Relaxed structures: Fm-3m BaF2(111) on Pmc21 AlGaN2(100) [wurtzite (11-20)]

5 cells of BaF2(111) on 3 of AlGaN2(100), with [1-21] along [01-1]; the film is strained by +4.5% and −3.2% in the plane and −0.3% along its normal. The learned potential PET-MAD placed the film on the substrate, for up to three pairs of terminations. DFT then relaxed up to 6 Å on each side of the interface, with the rest of the substrate held and the rest of the film rigid, and the same atoms of each slab alone.

The interface (36 Al, 30 Ba, 60 F, 36 Ga and 72 N atoms), relaxed in r2SCAN+rVV10:
234
Lattice="5.0877 5.4351 0 -10.1755 5.4351 0 0 0 51.84" pbc="T T F"
N 0.616 0.947 6.673
N -7.017 4.485 6.673
N -1.93 4.485 6.673
N 3.158 4.485 6.673
N -4.472 6.382 6.673
N 0.616 6.382 6.673
Ga -5.208 4.695 6.852
Ga -0.12 4.695 6.852
Ga -7.752 6.171 6.853
Ga -2.664 6.171 6.853
Ga 2.424 6.171 6.853
Ga -5.208 10.13 6.852
N -1.884 1.845 8.205
Al 0.004 1.836 8.181
N -4.431 3.588 8.206
Al -2.543 3.597 8.179
N 0.656 3.588 8.206
Al 2.545 3.597 8.179
N -6.972 7.28 8.205
Al -5.084 7.271 8.181
N -1.884 7.28 8.205
Al 0.004 7.271 8.181
N -4.432 9.024 8.206
Al -2.543 9.032 8.179
N 0.579 0.953 9.783
N -7.054 4.481 9.782
Ga -5.092 4.528 9.806
N -1.966 4.481 9.782
Ga -0.004 4.528 9.806
N 3.122 4.481 9.782
Ga -7.635 6.341 9.806
Ga -2.547 6.341 9.806
Ga 2.541 6.341 9.806
N -4.509 6.388 9.783
N 0.579 6.388 9.783
Ga -5.092 9.963 9.806
N -1.894 1.85 11.356
Al -0.002 1.818 11.357
N -4.438 3.585 11.356
Al -2.546 3.617 11.357
N 0.649 3.585 11.356
Al 2.541 3.617 11.357
N -6.981 7.285 11.356
Al -5.09 7.253 11.357
N -1.894 7.285 11.356
Al -0.002 7.253 11.357
N -4.438 9.02 11.356
Al -2.546 9.052 11.357
N 0.58 0.944 12.925
N -7.051 4.491 12.925
Ga -5.09 4.52 12.925
N -1.963 4.491 12.925
Ga -0.002 4.52 12.925
N 3.124 4.491 12.925
Ga -7.634 6.35 12.925
N -4.507 6.379 12.925
Ga -2.546 6.35 12.925
N 0.58 6.379 12.925
Ga 2.542 6.35 12.925
Ga -5.09 9.955 12.925
Al 0 1.816 14.496
N -1.889 1.854 14.496
N -4.433 3.581 14.496
Al -2.544 3.619 14.496
N 0.655 3.581 14.496
Al 2.544 3.619 14.496
N -6.977 7.289 14.496
Al -5.088 7.251 14.496
N -1.889 7.289 14.496
Al 0 7.251 14.496
N -4.433 9.017 14.496
Al -2.544 9.054 14.496
N 0.58 0.944 16.066
N -7.051 4.491 16.066
Ga -5.09 4.52 16.066
N -1.963 4.491 16.066
Ga -0.002 4.52 16.066
N 3.124 4.491 16.066
Ga -7.634 6.35 16.066
N -4.507 6.379 16.066
Ga -2.546 6.35 16.066
N 0.58 6.379 16.066
Ga 2.542 6.35 16.066
Ga -5.09 9.955 16.066
Al 0 1.816 17.637
N -1.889 1.854 17.637
N -4.433 3.581 17.637
Al -2.544 3.619 17.637
N 0.655 3.581 17.637
Al 2.544 3.619 17.637
N -6.977 7.289 17.637
Al -5.088 7.251 17.637
N -1.889 7.289 17.637
Al 0 7.251 17.637
N -4.433 9.017 17.637
Al -2.544 9.054 17.637
N 0.59 0.938 19.195
N -7.044 4.491 19.199
Ga -5.089 4.526 19.205
N -1.957 4.497 19.209
Ga 0.002 4.514 19.206
N 3.131 4.496 19.206
Ga 2.553 6.35 19.209
Ga -7.628 6.351 19.211
N -4.499 6.379 19.213
Ga -2.543 6.352 19.221
N 0.592 6.37 19.19
Ga -5.084 9.952 19.219
Al -0.002 7.25 20.724
Al 0.005 1.809 20.757
N -1.891 1.855 20.782
N -4.438 3.586 20.777
Al -2.546 3.622 20.773
N 0.652 3.585 20.776
Al 2.551 3.62 20.772
N -6.973 7.287 20.773
Al -5.084 7.26 20.779
N -1.896 7.278 20.815
N -4.436 9.026 20.798
Al -2.545 9.059 20.765
N 0.598 0.927 22.312
N -7.015 4.523 22.306
N 3.131 4.505 22.348
N 0.6 6.357 22.297
N -1.975 4.489 22.369
Ga -0.025 4.512 22.362
Ga -5.065 4.555 22.367
Ga -2.554 6.342 22.445
Ga 2.574 6.341 22.38
Ga -7.626 6.378 22.386
N -4.502 6.386 22.379
Ga -5.07 9.945 22.437
Al -0.119 7.465 23.552
Al -0.02 1.887 23.776
Al -2.559 3.439 23.814
Al 2.402 3.595 23.798
Al -5.188 7.375 23.82
Al -2.556 9.024 23.771
N -4.386 3.572 23.913
N 0.567 3.623 23.939
N -7.009 7.375 23.897
N -1.853 1.759 23.96
N -1.847 7.298 24.003
N -4.372 8.997 23.967
F 0.619 1.017 25.219
F -7.02 4.465 25.2
F -2.194 4.009 25.487
F 2.64 4.279 25.474
F -4.879 6.607 25.469
Ba -0.132 5.041 26.353
Ba -4.57 4.239 26.531
Ba -7.435 7.163 26.534
Ba -1.469 0.891 26.607
Ba -3.43 8.393 26.713
F 1.192 7.142 27.277
F 0.336 2.727 27.456
F -2.673 5.997 27.469
F -5.743 9.219 27.525
F -6.88 4.868 27.702
F -0.286 5.153 29.155
F -1.417 0.857 29.263
F -4.409 4.067 29.261
F -7.474 7.346 29.292
F -3.408 8.391 29.343
Ba 0.331 2.673 30.147
Ba -2.705 5.898 30.131
Ba 1.305 7.028 30.141
Ba -6.801 4.84 30.238
Ba -5.797 9.181 30.172
F -2.066 3.429 31.052
F 2.004 4.516 31.052
F -9.189 5.603 31.052
F -5.119 6.69 31.052
F -1.048 7.777 31.052
F 0.326 2.644 32.832
F -6.797 4.818 32.832
F -2.727 5.905 32.832
F 1.344 6.992 32.832
F -5.779 9.166 32.832
Ba -2.057 3.399 33.714
Ba 2.013 4.486 33.714
Ba -9.18 5.573 33.714
Ba -5.11 6.66 33.714
Ba -1.04 7.747 33.714
F -1.388 0.893 34.594
F -4.44 4.154 34.594
F -0.37 5.241 34.594
F -7.493 7.415 34.594
F -3.423 8.502 34.594
F -2.048 3.368 36.375
F 2.022 4.455 36.375
F -9.171 5.542 36.375
F -5.101 6.629 36.375
F -1.03 7.716 36.375
Ba -1.379 0.863 37.256
Ba -4.431 4.124 37.256
Ba -0.361 5.211 37.256
Ba -7.484 7.385 37.256
Ba -3.414 8.472 37.256
F 0.308 2.705 38.137
F -6.814 4.878 38.137
F -2.744 5.965 38.137
F 1.326 7.053 38.137
F -5.797 9.226 38.137
F -1.37 0.832 39.917
F -4.422 4.093 39.917
F -0.352 5.18 39.917
F -7.475 7.354 39.917
F -3.405 8.441 39.917
Ba 0.31 2.685 40.81
Ba -6.813 4.859 40.81
Ba -2.743 5.946 40.81
Ba 1.328 7.033 40.81
Ba -5.795 9.207 40.81
F -2.07 3.45 41.716
F 2 4.537 41.716
F -9.193 5.624 41.716
F -5.123 6.711 41.716
F -1.052 7.798 41.716
F 0.322 2.657 43.446
F -6.801 4.832 43.446
F -2.731 5.918 43.446
F 1.339 7.005 43.446
F -5.784 9.18 43.446
Ba -2.062 3.411 44.349
Ba 2.008 4.498 44.349
Ba -9.185 5.585 44.349
Ba -5.115 6.672 44.349
Ba -1.044 7.759 44.349
F -1.386 0.896 45.164
F -4.439 4.157 45.164
F -0.369 5.244 45.164
F -7.492 7.418 45.164
F -3.421 8.505 45.164

The strained slab of Fm-3m BaF2(111) alone (30 Ba and 60 F atoms), relaxed in r2SCAN+rVV10:
90
Lattice="5.0877 5.4351 0 -10.1755 5.4351 0 0 0 33.6" pbc="T T F"
F -2.049 3.36 7.126
F 2.023 4.451 7.122
F -9.172 5.54 7.126
F -5.103 6.624 7.122
F -1.031 7.713 7.123
Ba -1.379 0.848 7.937
Ba -4.432 4.107 7.939
Ba -0.36 5.19 7.939
Ba -7.483 7.369 7.938
Ba -3.413 8.454 7.939
F 0.311 2.692 8.839
F -6.812 4.862 8.841
F -2.74 5.95 8.838
F 1.328 7.035 8.838
F -5.791 9.21 8.84
F -1.366 0.817 10.566
F -4.418 4.077 10.568
F -0.35 5.164 10.568
F -7.474 7.338 10.569
F -3.402 8.424 10.569
Ba 0.318 2.665 11.474
Ba -6.805 4.84 11.475
Ba -2.735 5.926 11.474
Ba 1.335 7.014 11.473
Ba -5.788 9.188 11.473
F -2.067 3.435 12.366
F 2.003 4.522 12.366
F -9.19 5.609 12.366
F -5.12 6.696 12.366
F -1.049 7.783 12.366
F 0.325 2.65 14.146
F -6.798 4.824 14.146
F -2.728 5.911 14.146
F 1.343 6.998 14.146
F -5.78 9.172 14.146
Ba -2.058 3.405 15.027
Ba 2.012 4.492 15.027
Ba -9.181 5.579 15.027
Ba -5.111 6.666 15.027
Ba -1.041 7.753 15.027
F -1.389 0.899 15.908
F -4.441 4.16 15.908
F -0.371 5.247 15.908
F -7.494 7.421 15.908
F -3.424 8.508 15.908
F -2.049 3.374 17.689
F 2.021 4.461 17.689
F -9.172 5.548 17.689
F -5.102 6.635 17.689
F -1.032 7.722 17.689
Ba -1.38 0.868 18.57
Ba -4.433 4.13 18.57
Ba -0.362 5.217 18.57
Ba -7.485 7.391 18.57
Ba -3.415 8.478 18.57
F 0.307 2.71 19.451
F -6.816 4.884 19.451
F -2.745 5.971 19.451
F 1.325 7.058 19.451
F -5.798 9.232 19.451
F -1.371 0.838 21.231
F -4.424 4.099 21.231
F -0.353 5.186 21.231
F -7.476 7.36 21.231
F -3.406 8.447 21.231
Ba 0.309 2.691 22.124
Ba -6.814 4.865 22.124
Ba -2.744 5.952 22.124
Ba 1.327 7.039 22.124
Ba -5.796 9.213 22.124
F -2.071 3.456 23.029
F 1.999 4.543 23.029
F -9.194 5.63 23.029
F -5.124 6.717 23.029
F -1.054 7.804 23.029
F 0.321 2.663 24.76
F -6.802 4.837 24.76
F -2.732 5.924 24.76
F 1.338 7.011 24.76
F -5.785 9.185 24.76
Ba -2.063 3.417 25.663
Ba 2.007 4.504 25.663
Ba -9.186 5.591 25.663
Ba -5.116 6.678 25.663
Ba -1.045 7.765 25.663
F -1.387 0.902 26.478
F -4.44 4.163 26.478
F -0.37 5.25 26.478
F -7.493 7.424 26.478
F -3.422 8.511 26.478

The interface (36 Al, 30 Ba, 60 F, 36 Ga and 72 N atoms), relaxed in r2SCAN+rVV10:
234
Lattice="5.0877 5.4351 0 -10.1755 5.4351 0 0 0 51.84" pbc="T T F"
N -1.853 1.844 6.653
N -4.398 3.591 6.653
N 0.689 3.591 6.653
N -6.941 7.279 6.653
N -1.854 7.279 6.653
N -4.398 9.027 6.653
Al -0.094 1.993 6.865
Al -2.639 3.441 6.868
Al 2.449 3.441 6.868
Al -5.182 7.428 6.865
Al -0.094 7.428 6.865
Al -2.639 8.876 6.868
N 0.597 0.937 8.221
N -7.035 4.497 8.223
Ga -5.078 4.534 8.171
N -1.947 4.497 8.223
Ga 0.01 4.534 8.171
N 3.14 4.497 8.223
Ga -7.622 6.335 8.169
Ga -2.534 6.335 8.169
Ga 2.554 6.335 8.169
N -4.49 6.372 8.221
N 0.597 6.372 8.221
Ga -5.078 9.969 8.171
N -1.893 1.841 9.787
Al 0.003 1.819 9.812
N -4.438 3.593 9.787
Al -2.542 3.615 9.813
N 0.65 3.593 9.787
Al 2.546 3.615 9.813
N -6.981 7.277 9.787
Al -5.085 7.254 9.812
N -1.893 7.277 9.787
Al 0.003 7.254 9.812
N -4.438 9.028 9.787
Al -2.542 9.05 9.813
N 0.588 0.94 11.365
N -7.043 4.494 11.365
Ga -5.084 4.521 11.361
N -1.956 4.494 11.365
Ga 0.004 4.521 11.361
N 3.132 4.494 11.365
Ga -7.629 6.348 11.361
Ga -2.541 6.348 11.361
Ga 2.547 6.348 11.361
N -4.5 6.375 11.365
N 0.588 6.375 11.365
Ga -5.084 9.956 11.361
Al 0 1.816 12.93
N -1.889 1.854 12.93
N -4.433 3.581 12.93
Al -2.544 3.619 12.93
N 0.655 3.581 12.93
Al 2.544 3.619 12.93
N -6.977 7.289 12.93
Al -5.088 7.251 12.93
N -1.889 7.289 12.93
Al 0 7.251 12.93
N -4.433 9.017 12.93
Al -2.544 9.054 12.93
N 0.58 0.944 14.501
N -7.051 4.491 14.501
Ga -5.09 4.52 14.501
N -1.963 4.491 14.501
Ga -0.002 4.52 14.501
N 3.124 4.491 14.501
Ga -7.634 6.35 14.501
N -4.507 6.379 14.501
Ga -2.546 6.35 14.501
N 0.58 6.379 14.501
Ga 2.542 6.35 14.501
Ga -5.09 9.955 14.501
Al 0 1.816 16.071
N -1.889 1.854 16.071
N -4.433 3.581 16.071
Al -2.544 3.619 16.071
N 0.655 3.581 16.071
Al 2.544 3.619 16.071
N -6.977 7.289 16.071
Al -5.088 7.251 16.071
N -1.889 7.289 16.071
Al 0 7.251 16.071
N -4.433 9.017 16.071
Al -2.544 9.054 16.071
N 0.58 0.944 17.642
N -7.051 4.491 17.642
Ga -5.09 4.52 17.642
N -1.963 4.491 17.642
Ga -0.002 4.52 17.642
N 3.124 4.491 17.642
Ga -7.634 6.35 17.642
N -4.507 6.379 17.642
Ga -2.546 6.35 17.642
N 0.58 6.379 17.642
Ga 2.542 6.35 17.642
Ga -5.09 9.955 17.642
N -1.891 1.849 19.211
Al -0.002 1.818 19.212
N -4.434 3.587 19.205
Al -2.542 3.619 19.22
N 0.654 3.584 19.209
Al 2.544 3.624 19.219
Al -5.078 7.25 19.224
N -6.971 7.291 19.206
N -1.894 7.283 19.216
Al -0.001 7.253 19.213
N -4.433 9.02 19.216
Al -2.542 9.051 19.214
Ga -7.629 6.35 20.747
N 0.586 0.939 20.777
N -7.05 4.492 20.779
Ga -5.084 4.515 20.774
N -1.967 4.481 20.796
Ga -0.005 4.527 20.776
N 3.127 4.492 20.788
Ga -2.544 6.338 20.784
Ga 2.53 6.349 20.775
N -4.505 6.382 20.802
N 0.574 6.381 20.77
Ga -5.094 9.951 20.782
Al -0.016 1.846 22.346
N -4.442 3.562 22.342
N 0.676 3.568 22.327
N -6.944 7.311 22.344
N -1.894 1.846 22.354
Al -2.554 3.607 22.413
Al 2.559 3.635 22.402
Al -5.053 7.244 22.43
Al 0.006 7.225 22.395
N -1.886 7.294 22.368
N -4.422 9.017 22.382
Al -2.54 9.04 22.371
Ga -7.785 6.201 23.606
Ga -0.088 4.529 23.8
Ga -5.185 4.61 23.761
Ga -2.587 6.237 23.801
Ga 2.446 6.235 23.79
Ga -5.145 10.112 23.788
N 0.59 1.012 23.894
N -7.072 4.534 23.893
N -1.962 4.473 23.94
N 3.188 4.492 23.942
N 0.586 6.273 23.858
N -4.478 6.354 23.978
F -4.92 3.552 25.322
F -2.399 1.819 25.473
F 0.749 3.757 25.46
F -1.891 6.806 25.624
F -4.626 9.75 25.708
Ba -6.56 8.333 26.449
Ba -0.192 1.603 26.573
Ba 0.598 6.189 26.622
Ba -2.283 9.151 26.573
Ba -3.271 4.839 26.683
F -7.921 6.275 27.324
F -4.172 7.328 27.449
F 3.049 5.206 27.477
F -0.984 4.096 27.574
F -5.034 3.052 27.758
F -6.473 8.22 29.183
F -0.256 1.625 29.254
F -3.348 4.957 29.33
F 0.7 6.017 29.334
F -2.388 9.29 29.276
Ba -4.062 7.439 30.137
Ba -0.971 4.167 30.2
Ba 3.08 5.259 30.162
Ba -8.082 6.335 30.159
Ba -5.062 3.09 30.265
F -2.668 2.318 31.074
F 1.402 3.405 31.074
F -5.721 5.579 31.074
F -1.651 6.666 31.074
F -4.703 9.927 31.074
F -5.06 3.104 32.854
F -0.99 4.191 32.854
F 3.08 5.278 32.854
F -8.113 6.365 32.854
F -4.043 7.452 32.854
Ba -2.677 2.348 33.735
Ba 1.393 3.435 33.735
Ba -5.73 5.609 33.735
Ba -1.659 6.696 33.735
Ba -4.712 9.957 33.735
F -0.294 1.593 34.616
F -3.347 4.854 34.616
F 0.724 5.941 34.616
F -6.399 8.116 34.616
F -2.329 9.203 34.616
F -2.686 2.379 36.397
F 1.384 3.466 36.397
F -5.739 5.64 36.397
F -1.669 6.727 36.397
F -4.721 9.988 36.397
Ba -0.303 1.624 37.278
Ba -3.355 4.885 37.278
Ba 0.715 5.972 37.278
Ba -6.408 8.146 37.278
Ba -2.338 9.233 37.278
F -5.043 3.043 38.159
F -0.972 4.13 38.159
F 3.098 5.217 38.159
F -8.095 6.304 38.159
F -4.025 7.391 38.159
F -0.312 1.654 39.939
F -3.364 4.915 39.939
F 0.706 6.002 39.939
F -6.417 8.176 39.939
F -2.347 9.263 39.939
Ba -5.044 3.062 40.832
Ba -0.974 4.149 40.832
Ba 3.096 5.236 40.832
Ba -8.097 6.323 40.832
Ba -4.027 7.41 40.832
F -2.664 2.298 41.738
F 1.406 3.385 41.738
F -5.717 5.559 41.738
F -1.647 6.646 41.738
F -4.699 9.907 41.738
F -5.056 3.09 43.468
F -0.986 4.177 43.468
F 3.084 5.264 43.468
F -8.109 6.351 43.468
F -4.038 7.438 43.468
Ba -2.672 2.336 44.371
Ba 1.398 3.423 44.371
Ba -5.725 5.597 44.371
Ba -1.655 6.684 44.371
Ba -4.707 9.945 44.371
F -0.295 1.59 45.186
F -3.348 4.851 45.186
F 0.722 5.938 45.186
F -6.401 8.112 45.186
F -2.33 9.199 45.186
